Relaxed structures from a DFT study of an adlayer of CH3O on Ir(211)

They can include metastable forms and reference structures, such as a clean host or a free molecule. Learned potentials proposed many of the starting structures, and made any amorphous part.

A slab (C14H42Ir72O14), relaxed in rev-vdW-DF2 with the first 36 atoms held:
142
Lattice="10.5678 0 0 -2.1136 10.3543 0 0 0 27.5" pbc="T T F"
Ir 9.511 0.863 6
Ir 7.397 2.589 6
Ir 5.284 4.314 6
Ir 3.17 6.04 6
Ir 1.057 7.766 6
Ir -1.057 9.492 6
Ir 3.523 0 6.788
Ir 1.409 1.726 6.788
Ir -0.705 3.451 6.788
Ir 7.75 5.177 6.788
Ir 5.636 6.903 6.788
Ir 3.523 8.629 6.788
Ir 5.988 0.863 7.575
Ir 3.875 2.589 7.575
Ir 1.761 4.314 7.575
Ir -0.352 6.04 7.575
Ir 8.102 7.766 7.575
Ir 5.988 9.492 7.575
Ir 0 0 8.363
Ir 8.454 1.726 8.363
Ir 6.341 3.451 8.363
Ir 4.227 5.177 8.363
Ir 2.114 6.903 8.363
Ir 0 8.629 8.363
Ir 2.466 0.863 9.151
Ir 0.352 2.589 9.151
Ir 8.806 4.314 9.151
Ir 6.693 6.04 9.151
Ir 4.579 7.766 9.151
Ir 2.466 9.492 9.151
Ir 7.045 0 9.938
Ir 4.932 1.726 9.938
Ir 2.818 3.451 9.938
Ir 0.705 5.177 9.938
Ir -1.409 6.903 9.938
Ir 7.045 8.629 9.938
Ir 9.474 0.851 10.727
Ir 7.385 2.557 10.707
Ir 5.276 4.296 10.691
Ir 3.135 6.031 10.72
Ir 1.042 7.733 10.715
Ir -1.067 9.475 10.698
Ir 1.395 1.704 11.477
Ir 9.843 3.438 11.5
Ir 7.754 5.146 11.495
Ir 5.625 6.878 11.475
Ir 3.5 8.623 11.507
Ir 1.403 10.328 11.498
Ir 6 9.47 12.248
Ir 5.972 0.862 12.347
Ir 3.897 2.583 12.291
Ir 1.779 4.298 12.25
Ir -0.345 6.046 12.337
Ir 8.129 7.761 12.281
Ir 6.363 3.446 13.013
Ir 4.234 5.15 12.994
Ir 0.009 8.615 13.03
Ir 8.451 10.32 13.014
Ir 8.526 1.777 13.136
Ir 2.198 6.957 13.124
Ir 2.47 0.99 13.807
Ir 0.46 2.6 13.791
Ir 8.839 4.331 13.833
Ir 6.73 6.16 13.796
Ir 4.709 7.765 13.792
Ir 2.432 9.536 13.86
Ir 0.705 5.067 14.584
Ir 4.891 10.236 14.557
Ir 4.873 1.629 14.684
Ir 9.11 6.786 14.666
O 3.73 4.376 14.911
O 7.963 9.556 14.932
H 5.625 3.477 15.052
H -0.624 8.923 15.129
O 8.117 1.495 15.182
O 1.848 6.657 15.164
C 4.957 4.293 15.55
H 5.519 5.242 15.452
H 1.139 0.301 15.575
C -1.373 9.623 15.602
Ir 2.48 2.828 15.718
H 3.774 7.177 15.703
Ir 6.778 7.952 15.723
H 10.077 1.744 15.79
O 8.836 4.098 15.813
O 2.256 9.086 15.754
C 2.886 6.661 16.133
C 9.101 1.415 16.203
H 7.029 3.229 16.175
H 3.188 5.657 16.413
O 5.354 9.485 16.402
C 7.651 4.048 16.54
O 0.998 4.24 16.48
H 7.105 5.001 16.495
O -0.785 6.883 16.502
H 9.179 0.401 16.599
O 5.03 1.209 16.619
H 4.851 4.041 16.612
H 0.545 8.434 16.699
H -1.477 9.321 16.653
C 1.268 9.266 16.731
H 0.763 10.238 16.67
O 5.62 6.683 16.773
O 1.685 1.471 16.947
H 8.827 2.109 17.002
H 2.555 7.224 17.011
H 3.555 9.773 17.315
H 6.942 1.488 17.404
O 3.418 3.411 17.44
H 0.878 6.003 17.548
O 7.639 8.687 17.454
C 4.483 9.23 17.493
C 5.888 1.729 17.6
H 7.897 3.843 17.601
H 4.267 8.164 17.58
H 5.783 2.815 17.727
C 1.191 4.966 17.695
H 9.374 5.283 17.744
C 9.182 6.359 17.659
H 8.107 6.533 17.65
H 1.767 9.234 17.723
H 0.136 2.59 17.826
H 0.062 0.812 17.986
C 0.738 1.683 17.972
H 2.239 4.941 18.008
C 5.661 6.289 18.123
H 4.834 5.564 18.254
H 6.592 5.775 18.425
H 4.964 9.596 18.413
H 0.574 4.495 18.478
H -0.946 6.872 18.535
H 5.607 1.259 18.559
H 3.342 1.727 18.669
C 3.369 2.828 18.714
H 5.487 7.117 18.832
C 7.512 8.678 18.845
H 1.215 1.733 18.965
H 6.6 9.188 19.208
H 4.281 3.133 19.261
H 2.505 3.189 19.302
H 7.541 7.672 19.301
H 8.379 9.236 19.253

A slab (C14H42Ir72O14), relaxed in rev-vdW-DF2 with the first 36 atoms held:
142
Lattice="10.5678 0 0 -2.1136 10.3543 0 0 0 27.5" pbc="T T F"
Ir 9.511 0.863 6
Ir 7.397 2.589 6
Ir 5.284 4.314 6
Ir 3.17 6.04 6
Ir 1.057 7.766 6
Ir -1.057 9.492 6
Ir 3.523 0 6.788
Ir 1.409 1.726 6.788
Ir -0.705 3.451 6.788
Ir 7.75 5.177 6.788
Ir 5.636 6.903 6.788
Ir 3.523 8.629 6.788
Ir 5.988 0.863 7.575
Ir 3.875 2.589 7.575
Ir 1.761 4.314 7.575
Ir -0.352 6.04 7.575
Ir 8.102 7.766 7.575
Ir 5.988 9.492 7.575
Ir 0 0 8.363
Ir 8.454 1.726 8.363
Ir 6.341 3.451 8.363
Ir 4.227 5.177 8.363
Ir 2.114 6.903 8.363
Ir 0 8.629 8.363
Ir 2.466 0.863 9.151
Ir 0.352 2.589 9.151
Ir 8.806 4.314 9.151
Ir 6.693 6.04 9.151
Ir 4.579 7.766 9.151
Ir 2.466 9.492 9.151
Ir 7.045 0 9.938
Ir 4.932 1.726 9.938
Ir 2.818 3.451 9.938
Ir 0.705 5.177 9.938
Ir -1.409 6.903 9.938
Ir 7.045 8.629 9.938
Ir 9.477 0.852 10.726
Ir 7.391 2.55 10.714
Ir 5.272 4.293 10.7
Ir 3.133 6.023 10.725
Ir 1.046 7.735 10.7
Ir -1.071 9.477 10.682
Ir 1.398 1.709 11.483
Ir 9.848 3.443 11.509
Ir 7.739 5.136 11.501
Ir 5.618 6.872 11.474
Ir 3.512 8.632 11.503
Ir 1.418 10.328 11.475
Ir 3.901 2.58 12.28
Ir 1.757 4.323 12.301
Ir -0.337 6.016 12.321
Ir 8.118 7.761 12.279
Ir 6.016 9.473 12.264
Ir 6.015 0.857 12.36
Ir 6.324 3.434 13.028
Ir 4.212 5.115 13.028
Ir 0.014 8.625 12.976
Ir -2.094 10.327 13.018
Ir 8.552 1.777 13.104
Ir 2.21 6.975 13.073
Ir 2.514 0.974 13.772
Ir 0.49 2.618 13.818
Ir 6.675 6.146 13.786
Ir 4.687 7.764 13.784
Ir 8.728 4.364 13.864
Ir 2.436 9.532 13.852
Ir 9.035 6.843 14.596
Ir 4.881 10.171 14.62
Ir 4.904 1.654 14.685
Ir 0.544 5.085 14.662
O 3.611 4.36 14.953
H -0.558 8.553 14.966
O 8.098 9.541 14.957
O 8.266 1.319 15.089
O 1.869 6.623 15.058
H 5.524 3.779 15.541
H 5.218 5.53 15.539
C -1.222 9.355 15.535
H -0.594 10.27 15.48
H 3.846 6.891 15.637
H 10.119 1.92 15.749
Ir 2.526 2.674 15.695
O 8.308 3.828 15.721
Ir 6.803 7.964 15.735
O 1.63 9.191 15.67
C 4.768 4.551 15.751
C 9.21 1.416 16.141
C 2.836 6.71 16.076
O -0.552 6.103 16.239
O 5.934 1.799 16.385
H 9.512 0.436 16.508
O 1.26 4.18 16.459
O 5.262 9.293 16.484
H -1.31 9.035 16.58
H 2.861 5.784 16.654
H 2.604 7.561 16.714
H 0.508 7.837 16.716
O 1.413 1.36 16.751
H 4.496 4.524 16.809
H 6.664 4.492 16.79
C 7.751 4.539 16.792
H 8.037 5.593 16.811
H 3.937 0.48 16.928
H 8.793 2.033 16.943
C 2.097 9.769 16.863
H -0.697 3.756 16.953
O 5.948 6.652 16.976
H 3.182 9.676 16.964
C 0.106 6.936 17.189
C 0.269 3.841 17.443
O 3.398 2.935 17.505
O 7.798 8.505 17.46
H 7.412 0.678 17.584
H 0.929 6.373 17.649
C 5.844 2.212 17.724
H 8.103 4.07 17.735
H 4.23 7.614 17.729
H 1.612 9.243 17.71
C 5.398 9.967 17.735
H 5.423 3.213 17.841
H 0.522 2.888 17.906
C 1.675 0.842 18.034
C 5.056 6.954 18.02
H -0.621 7.186 17.967
H -0.465 10.092 18.002
H 6.868 2.24 18.136
H 0.24 4.624 18.214
H 6.384 9.759 18.166
H 5.241 1.513 18.334
H 4.628 5.989 18.348
H 2.657 4.712 18.363
H 4.607 9.621 18.422
H 2.643 1.149 18.452
C 2.996 3.69 18.61
H 7.729 6.778 18.649
H 0.872 1.158 18.735
C 7.858 7.874 18.71
H 5.539 7.404 18.902
H 2.199 3.205 19.206
H 8.844 8.09 19.165
H 3.881 3.785 19.275
H 7.104 8.273 19.416

A slab (C15H45Ir72O15), relaxed in rev-vdW-DF2 with the first 36 atoms held:
147
Lattice="10.5678 0 0 -2.1136 10.3543 0 0 0 27.5" pbc="T T F"
Ir 9.511 0.863 6
Ir 7.397 2.589 6
Ir 5.284 4.314 6
Ir 3.17 6.04 6
Ir 1.057 7.766 6
Ir -1.057 9.492 6
Ir 3.523 0 6.788
Ir 1.409 1.726 6.788
Ir -0.705 3.451 6.788
Ir 7.75 5.177 6.788
Ir 5.636 6.903 6.788
Ir 3.523 8.629 6.788
Ir 5.988 0.863 7.575
Ir 3.875 2.589 7.575
Ir 1.761 4.314 7.575
Ir -0.352 6.04 7.575
Ir 8.102 7.766 7.575
Ir 5.988 9.492 7.575
Ir 0 0 8.363
Ir 8.454 1.726 8.363
Ir 6.341 3.451 8.363
Ir 4.227 5.177 8.363
Ir 2.114 6.903 8.363
Ir 0 8.629 8.363
Ir 2.466 0.863 9.151
Ir 0.352 2.589 9.151
Ir 8.806 4.314 9.151
Ir 6.693 6.04 9.151
Ir 4.579 7.766 9.151
Ir 2.466 9.492 9.151
Ir 7.045 0 9.938
Ir 4.932 1.726 9.938
Ir 2.818 3.451 9.938
Ir 0.705 5.177 9.938
Ir -1.409 6.903 9.938
Ir 7.045 8.629 9.938
Ir 9.495 0.845 10.7
Ir 7.38 2.551 10.695
Ir 5.267 4.296 10.7
Ir 3.153 6.002 10.695
Ir 1.04 7.748 10.7
Ir -1.074 9.454 10.695
Ir 3.519 0.014 11.483
Ir 1.413 1.706 11.489
Ir -0.708 3.466 11.483
Ir 7.754 5.158 11.489
Ir 5.633 6.917 11.482
Ir 3.527 8.609 11.489
Ir 3.845 2.592 12.309
Ir -0.382 6.043 12.309
Ir 5.959 9.495 12.309
Ir 6.002 0.865 12.353
Ir 1.775 4.316 12.354
Ir 8.116 7.767 12.353
Ir -0.006 0.025 12.986
Ir 8.487 1.744 13.005
Ir 6.335 3.476 12.987
Ir 4.26 5.195 13.006
Ir 2.108 6.928 12.986
Ir 0.033 8.647 13.005
Ir 0.415 2.523 13.761
Ir 6.756 5.975 13.761
Ir 2.529 9.426 13.761
Ir 2.456 0.868 13.859
Ir 8.797 4.319 13.859
Ir 4.57 7.771 13.859
Ir 4.802 1.444 14.697
Ir 0.575 4.896 14.697
Ir 6.916 8.347 14.697
O 6.046 2.958 14.935
O 1.818 6.41 14.935
O 8.158 9.863 14.935
O 8.409 3.112 15.406
O 4.183 6.561 15.404
O -0.045 10.014 15.405
H 0.038 1.369 15.671
Ir 2.026 3.111 15.724
H 6.382 4.818 15.673
Ir 8.366 6.563 15.725
H 2.153 8.271 15.671
Ir 4.141 10.013 15.723
H 8.916 0.776 15.838
H 4.692 4.225 15.841
H 0.464 7.677 15.841
C 9.973 0.494 15.893
C 5.749 3.943 15.895
C 1.521 7.396 15.894
O 3.768 2.178 16.327
O -0.46 5.63 16.326
O 5.882 9.08 16.327
H -0.465 3.278 16.576
H 5.875 6.727 16.575
H 1.649 10.18 16.575
C 9.028 3.09 16.66
C 4.8 6.539 16.658
C 0.574 9.992 16.659
H 10.269 0.104 16.873
H 6.046 3.551 16.873
H 1.819 7.005 16.872
O 6.875 1.169 16.982
O 2.648 4.621 16.983
O -1.579 8.074 16.983
H 8.865 2.104 17.098
H 4.637 5.553 17.098
H 0.41 9.006 17.098
O 1.259 2.017 17.226
O 7.599 5.469 17.228
O 3.374 8.919 17.226
H 2.223 0.391 17.308
H 8.563 3.843 17.309
H 4.335 7.293 17.306
C 4.131 2.098 17.693
C -0.097 5.551 17.693
C 6.244 8.998 17.694
H 4.82 1.265 17.799
H 0.59 4.716 17.799
H 6.926 8.16 17.8
H 4.635 3.013 18.027
H 0.41 6.465 18.025
H 6.755 9.909 18.028
H 3.238 1.931 18.304
H -0.99 5.387 18.304
H 5.35 8.838 18.304
C 7.015 1.325 18.37
C 2.786 4.779 18.371
C -1.442 8.235 18.371
C 0.789 2.249 18.521
C 7.132 5.701 18.524
C 2.902 9.152 18.521
H 6.763 2.372 18.639
H 0.119 3.117 18.631
H 2.531 5.825 18.639
H 6.45 6.56 18.633
H -1.683 9.286 18.634
H 2.232 10.021 18.63
H 8.058 1.161 18.708
H 3.829 4.617 18.711
H -0.403 8.061 18.714
H 0.187 1.354 18.781
H 6.543 4.798 18.79
H 2.298 8.257 18.779
H 6.379 0.676 18.989
H 2.15 4.129 18.99
H 8.48 7.596 18.991
H 1.59 2.324 19.286
H 7.934 5.79 19.287
H 3.701 9.226 19.287

A slab (C15H45Ir72O15), relaxed in rev-vdW-DF2 with the first 36 atoms held:
147
Lattice="10.5678 0 0 -2.1136 10.3543 0 0 0 27.5" pbc="T T F"
Ir 9.511 0.863 6
Ir 7.397 2.589 6
Ir 5.284 4.314 6
Ir 3.17 6.04 6
Ir 1.057 7.766 6
Ir -1.057 9.492 6
Ir 3.523 0 6.788
Ir 1.409 1.726 6.788
Ir -0.705 3.451 6.788
Ir 7.75 5.177 6.788
Ir 5.636 6.903 6.788
Ir 3.523 8.629 6.788
Ir 5.988 0.863 7.575
Ir 3.875 2.589 7.575
Ir 1.761 4.314 7.575
Ir -0.352 6.04 7.575
Ir 8.102 7.766 7.575
Ir 5.988 9.492 7.575
Ir 0 0 8.363
Ir 8.454 1.726 8.363
Ir 6.341 3.451 8.363
Ir 4.227 5.177 8.363
Ir 2.114 6.903 8.363
Ir 0 8.629 8.363
Ir 2.466 0.863 9.151
Ir 0.352 2.589 9.151
Ir 8.806 4.314 9.151
Ir 6.693 6.04 9.151
Ir 4.579 7.766 9.151
Ir 2.466 9.492 9.151
Ir 7.045 0 9.938
Ir 4.932 1.726 9.938
Ir 2.818 3.451 9.938
Ir 0.705 5.177 9.938
Ir -1.409 6.903 9.938
Ir 7.045 8.629 9.938
Ir 9.485 0.852 10.72
Ir 7.378 2.555 10.722
Ir 5.266 4.297 10.7
Ir 3.147 6.013 10.699
Ir 1.044 7.746 10.713
Ir -1.074 9.448 10.696
Ir 3.539 0.009 11.436
Ir 1.405 1.702 11.473
Ir 9.859 3.464 11.481
Ir 7.744 5.162 11.489
Ir 5.631 6.925 11.465
Ir 3.526 8.63 11.519
Ir 3.842 2.604 12.305
Ir 1.77 4.325 12.341
Ir -0.378 6.039 12.315
Ir 8.105 7.763 12.322
Ir 5.959 9.507 12.335
Ir 6.007 0.853 12.383
Ir 10.56 0.01 13.022
Ir 8.506 1.763 13.05
Ir 6.316 3.491 13.007
Ir 4.262 5.203 12.993
Ir 2.111 6.921 13.017
Ir 0.006 8.63 12.975
Ir 2.453 0.875 13.768
Ir 0.444 2.526 13.756
Ir 6.735 6.004 13.753
Ir 4.583 7.796 13.835
Ir 2.473 9.46 13.782
Ir 8.766 4.355 13.854
Ir 4.768 1.504 14.654
Ir 0.556 4.843 14.687
Ir 7.026 8.336 14.703
O 5.912 3.058 14.97
O 1.852 6.317 14.96
O 0.517 9.56 15.029
O 8.365 9.82 15.023
O 8.349 2.981 15.263
O 4.315 6.412 15.261
Ir 2.185 2.906 15.648
Ir 4.273 9.97 15.576
H 9.008 0.752 15.702
H 0.134 1.342 15.794
C 10.042 0.468 15.916
H 6.412 4.777 15.917
Ir 8.202 6.428 15.855
H 2.463 8.002 15.93
C 5.834 3.868 16.119
C 1.806 7.151 16.102
H 4.785 4.11 16.328
O -0.45 5.65 16.317
H 0.783 7.488 16.278
O 5.971 9.107 16.341
O 3.714 1.763 16.426
C 0.186 9.701 16.415
H 1.858 0.332 16.541
C 8.967 3.013 16.524
H -0.554 3.309 16.453
C 4.75 6.621 16.565
H 5.854 6.615 16.61
H -0.543 8.921 16.669
O 6.908 1.187 16.793
H 10.158 0.082 16.935
H 6.316 3.314 16.928
O 2.892 4.397 16.888
H 2.17 6.556 16.944
H 4.403 7.592 16.909
H 8.911 2.027 16.978
H 1.116 9.641 16.988
O 3.026 9.499 17.145
H 8.43 3.724 17.163
H 4.338 5.828 17.187
O 8.661 7.917 17.22
O 1.052 2.581 17.318
H 0.743 4.605 17.6
O 7.859 5.416 17.567
C -0.01 5.388 17.651
C 6.188 8.926 17.731
C 4.136 1.809 17.781
H 6.464 7.894 17.939
H 4.62 0.853 17.983
H 4.827 2.633 17.974
H 0.402 6.302 18.102
H 6.994 9.58 18.087
H 1.394 0.682 18.225
C 7.092 1.25 18.18
H 5.885 5.095 18.234
C 2.89 4.489 18.294
H -0.849 5.028 18.258
H 5.277 9.174 18.273
C 1.001 1.696 18.401
H 3.259 1.923 18.421
H 3.448 7.813 18.38
C 3.053 8.842 18.388
H 8.125 1 18.492
H 6.916 2.294 18.51
H 2.631 5.524 18.596
C 6.872 5.457 18.557
C 8.959 7.844 18.589
H -0.072 1.583 18.665
H 3.889 4.272 18.721
H 1.99 8.766 18.699
H 6.409 0.624 18.772
H 2.166 3.829 18.79
H -0.608 8.294 18.767
H 6.739 6.451 19.025
H 8.979 6.826 18.997
H 8.231 8.43 19.189
H 3.57 9.397 19.198
H 1.51 2.096 19.305
H 7.227 4.774 19.356

A slab (C15H45Ir72O15), relaxed in rev-vdW-DF2 with the first 36 atoms held:
147
Lattice="10.5678 0 0 -2.1136 10.3543 0 0 0 27.5" pbc="T T F"
Ir 9.511 0.863 6
Ir 7.397 2.589 6
Ir 5.284 4.314 6
Ir 3.17 6.04 6
Ir 1.057 7.766 6
Ir -1.057 9.492 6
Ir 3.523 0 6.788
Ir 1.409 1.726 6.788
Ir -0.705 3.451 6.788
Ir 7.75 5.177 6.788
Ir 5.636 6.903 6.788
Ir 3.523 8.629 6.788
Ir 5.988 0.863 7.575
Ir 3.875 2.589 7.575
Ir 1.761 4.314 7.575
Ir -0.352 6.04 7.575
Ir 8.102 7.766 7.575
Ir 5.988 9.492 7.575
Ir 0 0 8.363
Ir 8.454 1.726 8.363
Ir 6.341 3.451 8.363
Ir 4.227 5.177 8.363
Ir 2.114 6.903 8.363
Ir 0 8.629 8.363
Ir 2.466 0.863 9.151
Ir 0.352 2.589 9.151
Ir 8.806 4.314 9.151
Ir 6.693 6.04 9.151
Ir 4.579 7.766 9.151
Ir 2.466 9.492 9.151
Ir 7.045 0 9.938
Ir 4.932 1.726 9.938
Ir 2.818 3.451 9.938
Ir 0.705 5.177 9.938
Ir -1.409 6.903 9.938
Ir 7.045 8.629 9.938
Ir 9.498 0.843 10.701
Ir 7.376 2.558 10.697
Ir 5.268 4.292 10.719
Ir 3.155 5.995 10.697
Ir 1.04 7.753 10.704
Ir -1.08 9.461 10.716
Ir 5.649 6.912 11.442
Ir 3.51 0.017 11.489
Ir 1.404 1.71 11.499
Ir -0.705 3.469 11.463
Ir 7.754 5.174 11.515
Ir 3.522 8.608 11.479
Ir 5.999 0.87 12.346
Ir 3.85 2.594 12.317
Ir 1.768 4.312 12.332
Ir -0.376 6.052 12.329
Ir 5.954 9.503 12.296
Ir 8.123 7.751 12.369
Ir 10.548 0.031 13.023
Ir 8.49 1.744 12.989
Ir 6.346 3.468 13.014
Ir 4.239 5.187 12.987
Ir 2.108 6.918 13.009
Ir 0.037 8.649 13.021
Ir 0.393 2.546 13.76
Ir 8.818 4.348 13.829
Ir 6.704 6.016 13.778
Ir 4.567 7.799 13.791
Ir 2.534 9.437 13.759
Ir 2.435 0.887 13.859
Ir 6.904 8.414 14.635
Ir 4.782 1.423 14.683
Ir 0.683 4.889 14.715
O 6.142 2.845 14.958
O 1.979 6.404 15.012
O 8.072 9.947 14.997
O 4.698 6.165 15.066
O 8.587 2.962 15.257
O -0.068 10.048 15.404
Ir 8.513 6.546 15.563
H 0.477 7.691 15.66
H 2.162 8.306 15.691
Ir 4.228 9.891 15.666
H 6.724 4.583 15.835
Ir 1.808 3.019 15.891
C 1.52 7.426 15.868
H 0.08 1.295 15.995
C 6.066 3.742 16.046
C 10 0.421 16.126
H 8.947 0.715 16.21
H 5.042 4.088 16.168
O 3.742 2.294 16.268
O -0.382 5.66 16.336
O 5.882 8.837 16.367
C 4.412 6.222 16.468
H 1.682 10.245 16.488
C 8.957 3.175 16.581
C 0.621 9.996 16.615
H -0.508 3.157 16.675
H 3.694 5.421 16.695
H 3.964 7.186 16.722
O -1.515 8.114 16.785
H 6.418 3.212 16.936
H 8.602 4.149 16.905
H 1.677 7.094 16.901
O 6.958 0.991 16.995
H 5.362 6.109 17.002
H 0.522 8.989 17.018
H 8.224 10.201 16.991
O 7.29 5.991 17.132
H 8.506 2.386 17.183
O 3.429 8.89 17.221
H 2.276 0.344 17.326
O 2.274 4.499 17.276
H 5.158 1.577 17.521
O 1.534 1.985 17.604
C 4.249 2.176 17.597
C -0.168 5.535 17.731
C 6.184 8.605 17.732
H 6.793 7.703 17.766
H 4.497 3.164 18.003
H 0.042 4.496 17.992
H 0.676 6.156 18.051
H 3.504 1.698 18.243
C -1.373 8.222 18.174
H 6.723 9.455 18.17
H 10.139 1.602 18.254
H -1.061 5.864 18.257
H 5.248 8.427 18.275
C 7.165 0.975 18.389
C 7.334 5.415 18.414
C 2.819 9.219 18.44
H 7.812 4.422 18.478
H -0.357 7.958 18.528
H 1.914 8.588 18.55
H -1.532 9.282 18.46
H 2.496 10.264 18.538
H 8.242 1.085 18.625
C 0.541 2.002 18.586
C 2.518 4.441 18.657
H 6.271 5.271 18.702
H 8.477 7.639 18.77
H 6.83 0.07 18.905
H 6.646 1.837 18.861
H 3.458 4.995 18.87
H 0.367 2.997 19.036
H 2.631 3.427 19.061
H 1.716 4.94 19.24
H 7.779 6.056 19.201
H 3.484 8.982 19.297
H 0.908 1.343 19.398
